Relaxed structures from a DFT study of CH3CH adsorbed on Al-terminated γ-TiAl(110)

They can include metastable forms and reference structures, such as a clean host or a free molecule. Learned potentials proposed many of the starting structures, and made any amorphous part.

A slab (Al48C2H4Ti36), relaxed in rev-vdW-DF2 with the first 48 atoms held:
90
Lattice="12.1905 0 0 -4.0635 11.2331 0 0 0 25" pbc="T T F"
Al 0 1.404 6
Al 4.064 1.404 6
Al 8.127 1.404 6
Al 0 4.212 6
Al 4.064 4.212 6
Al 8.127 4.212 6
Al 0 7.021 6
Al 4.064 7.021 6
Al 8.127 7.021 6
Al 0 9.829 6
Al 4.064 9.829 6
Al 8.127 9.829 6
Ti 2.032 0 7.404
Ti 6.095 0 7.404
Ti 10.159 0 7.404
Ti 2.032 2.808 7.404
Ti 6.095 2.808 7.404
Ti 10.159 2.808 7.404
Ti -2.032 5.617 7.404
Ti 2.032 5.617 7.404
Ti 6.095 5.617 7.404
Ti -2.032 8.425 7.404
Ti 2.032 8.425 7.404
Ti 6.095 8.425 7.404
Al 0 1.404 8.808
Al 4.064 1.404 8.808
Al 8.127 1.404 8.808
Al 0 4.212 8.808
Al 4.064 4.212 8.808
Al 8.127 4.212 8.808
Al 0 7.021 8.808
Al 4.064 7.021 8.808
Al 8.127 7.021 8.808
Al 0 9.829 8.808
Al 4.064 9.829 8.808
Al 8.127 9.829 8.808
Ti 2.032 0 10.212
Ti 6.095 0 10.212
Ti 10.159 0 10.212
Ti 2.032 2.808 10.212
Ti 6.095 2.808 10.212
Ti 10.159 2.808 10.212
Ti -2.032 5.617 10.212
Ti 2.032 5.617 10.212
Ti 6.095 5.617 10.212
Ti -2.032 8.425 10.212
Ti 2.032 8.425 10.212
Ti 6.095 8.425 10.212
Al -0.006 1.408 11.636
Al 4.062 1.404 11.627
Al 8.135 1.417 11.634
Al 0 4.216 11.639
Al 4.063 4.213 11.637
Al 8.127 4.218 11.639
Al 0.002 7.015 11.637
Al 4.065 7.013 11.63
Al 8.123 7.021 11.637
Al -0.001 9.816 11.63
Al 4.066 9.842 11.626
Al 8.125 9.83 11.638
Ti 6.079 0.005 13.023
Ti 2.039 2.793 13.05
Ti 2.064 8.419 13.026
Ti 6.062 8.434 13.03
Ti -2.009 11.22 13.035
Ti 10.153 0.033 13.052
Ti 6.086 2.801 13.051
Ti 10.162 2.873 13.126
Ti 2.029 5.614 13.067
Ti 6.101 5.619 13.065
Ti 10.154 5.618 13.102
Ti -2.032 8.393 13.061
Al 0.047 1.368 14.346
Al 8.079 1.381 14.346
Al 4.065 1.395 14.358
Al 0.107 4.176 14.406
Al 4.063 4.207 14.36
Al 8.023 4.181 14.409
Al 4.065 7.017 14.357
Al 0.079 7.055 14.353
Al 8.046 7.064 14.354
Al 0.011 9.817 14.355
Al 4.059 9.844 14.357
Al 8.119 9.831 14.355
C 10.16 4.256 14.915
H 10.168 5.411 15.013
C 10.165 3.888 16.42
H 10.155 2.799 16.558
H -1.133 4.287 16.941
H 9.287 4.307 16.952

A slab (Al48C2H4Ti36), relaxed in rev-vdW-DF2 with the first 48 atoms held:
90
Lattice="12.1905 0 0 -4.0635 11.2331 0 0 0 25" pbc="T T F"
Al 0 1.404 6
Al 4.064 1.404 6
Al 8.127 1.404 6
Al 0 4.212 6
Al 4.064 4.212 6
Al 8.127 4.212 6
Al 0 7.021 6
Al 4.064 7.021 6
Al 8.127 7.021 6
Al 0 9.829 6
Al 4.064 9.829 6
Al 8.127 9.829 6
Ti 2.032 0 7.404
Ti 6.095 0 7.404
Ti 10.159 0 7.404
Ti 2.032 2.808 7.404
Ti 6.095 2.808 7.404
Ti 10.159 2.808 7.404
Ti -2.032 5.617 7.404
Ti 2.032 5.617 7.404
Ti 6.095 5.617 7.404
Ti -2.032 8.425 7.404
Ti 2.032 8.425 7.404
Ti 6.095 8.425 7.404
Al 0 1.404 8.808
Al 4.064 1.404 8.808
Al 8.127 1.404 8.808
Al 0 4.212 8.808
Al 4.064 4.212 8.808
Al 8.127 4.212 8.808
Al 0 7.021 8.808
Al 4.064 7.021 8.808
Al 8.127 7.021 8.808
Al 0 9.829 8.808
Al 4.064 9.829 8.808
Al 8.127 9.829 8.808
Ti 2.032 0 10.212
Ti 6.095 0 10.212
Ti 10.159 0 10.212
Ti 2.032 2.808 10.212
Ti 6.095 2.808 10.212
Ti 10.159 2.808 10.212
Ti -2.032 5.617 10.212
Ti 2.032 5.617 10.212
Ti 6.095 5.617 10.212
Ti -2.032 8.425 10.212
Ti 2.032 8.425 10.212
Ti 6.095 8.425 10.212
Al -0.001 1.419 11.627
Al 4.067 1.402 11.63
Al 8.126 1.387 11.63
Al 0 4.216 11.636
Al 4.071 4.225 11.629
Al 8.123 4.201 11.621
Al 8.128 7.005 11.606
Al 8.129 9.847 11.607
Al 0.009 7.034 11.67
Al 4.054 7.051 11.66
Al 0.007 9.814 11.669
Al 4.051 9.799 11.66
Ti 2.01 0.021 13.036
Ti 2.056 2.828 13.029
Ti 6.102 2.796 13.031
Ti 10.133 2.797 13.039
Ti 2.062 5.632 13.02
Ti 6.117 5.628 13.029
Ti 10.126 5.598 13.037
Ti -2.124 8.425 12.974
Ti 6.205 8.427 13.037
Ti 2.054 11.214 13.025
Ti 6.118 11.225 13.031
Ti 1.853 8.424 13.427
Al 0.009 4.178 14.343
Al 4.155 9.809 14.35
Al 0.005 1.426 14.35
Al 4.078 1.438 14.355
Al 8.13 1.375 14.364
Al 4.085 4.237 14.363
Al 8.118 4.194 14.357
Al -0.182 6.865 14.413
Al 4.158 7.04 14.351
Al 8.142 7.004 14.368
Al 8.145 9.85 14.37
Al -0.186 9.981 14.418
C 0.812 8.423 15.332
H 1.959 8.424 15.354
C 0.45 8.423 16.826
H -0.638 8.425 16.992
H 0.862 7.533 17.334
H 0.866 9.312 17.333

A slab (Al48C2H4Ti36), relaxed in rev-vdW-DF2 with the first 48 atoms held:
90
Lattice="12.1905 0 0 -4.0635 11.2331 0 0 0 25" pbc="T T F"
Al 0 1.404 6
Al 4.064 1.404 6
Al 8.127 1.404 6
Al 0 4.212 6
Al 4.064 4.212 6
Al 8.127 4.212 6
Al 0 7.021 6
Al 4.064 7.021 6
Al 8.127 7.021 6
Al 0 9.829 6
Al 4.064 9.829 6
Al 8.127 9.829 6
Ti 2.032 0 7.404
Ti 6.095 0 7.404
Ti 10.159 0 7.404
Ti 2.032 2.808 7.404
Ti 6.095 2.808 7.404
Ti 10.159 2.808 7.404
Ti -2.032 5.617 7.404
Ti 2.032 5.617 7.404
Ti 6.095 5.617 7.404
Ti -2.032 8.425 7.404
Ti 2.032 8.425 7.404
Ti 6.095 8.425 7.404
Al 0 1.404 8.808
Al 4.064 1.404 8.808
Al 8.127 1.404 8.808
Al 0 4.212 8.808
Al 4.064 4.212 8.808
Al 8.127 4.212 8.808
Al 0 7.021 8.808
Al 4.064 7.021 8.808
Al 8.127 7.021 8.808
Al 0 9.829 8.808
Al 4.064 9.829 8.808
Al 8.127 9.829 8.808
Ti 2.032 0 10.212
Ti 6.095 0 10.212
Ti 10.159 0 10.212
Ti 2.032 2.808 10.212
Ti 6.095 2.808 10.212
Ti 10.159 2.808 10.212
Ti -2.032 5.617 10.212
Ti 2.032 5.617 10.212
Ti 6.095 5.617 10.212
Ti -2.032 8.425 10.212
Ti 2.032 8.425 10.212
Ti 6.095 8.425 10.212
Al -0.001 1.403 11.634
Al 4.067 1.404 11.63
Al 8.127 1.404 11.629
Al 4.069 4.21 11.627
Al 8.119 4.206 11.624
Al 4.069 7.023 11.627
Al 8.119 7.027 11.624
Al 0.003 9.829 11.634
Al 4.065 9.829 11.629
Al 8.124 9.829 11.631
Al 0.002 4.224 11.676
Al 0.001 7.009 11.676
Ti 6.105 0.011 13.039
Ti 2.036 2.791 13.032
Ti 6.096 2.81 13.044
Ti 10.157 2.796 13.038
Ti 2.082 5.617 12.996
Ti 10.091 5.616 12.976
Ti -2.033 8.438 13.036
Ti 2.038 8.44 13.035
Ti 6.092 8.424 13.045
Ti -2.03 11.23 13.032
Ti 6.086 11.224 13.04
Ti 6.098 5.617 13.061
Al 0.003 1.371 14.358
Al 4.062 1.406 14.36
Al 8.132 1.406 14.364
Al 4.048 4.204 14.365
Al 8.149 4.209 14.367
Al 4.047 7.026 14.364
Al 8.149 7.027 14.369
Al 4.059 9.83 14.364
Al 8.129 9.826 14.359
Al 0.005 9.86 14.358
Al 0.001 4.115 14.518
Al -0.001 7.118 14.518
C 0.047 5.616 15.839
H -0.965 5.616 16.285
H 2.141 5.615 16.493
C 1.129 5.614 16.929
H 1.058 4.725 17.579
H 1.057 6.502 17.581
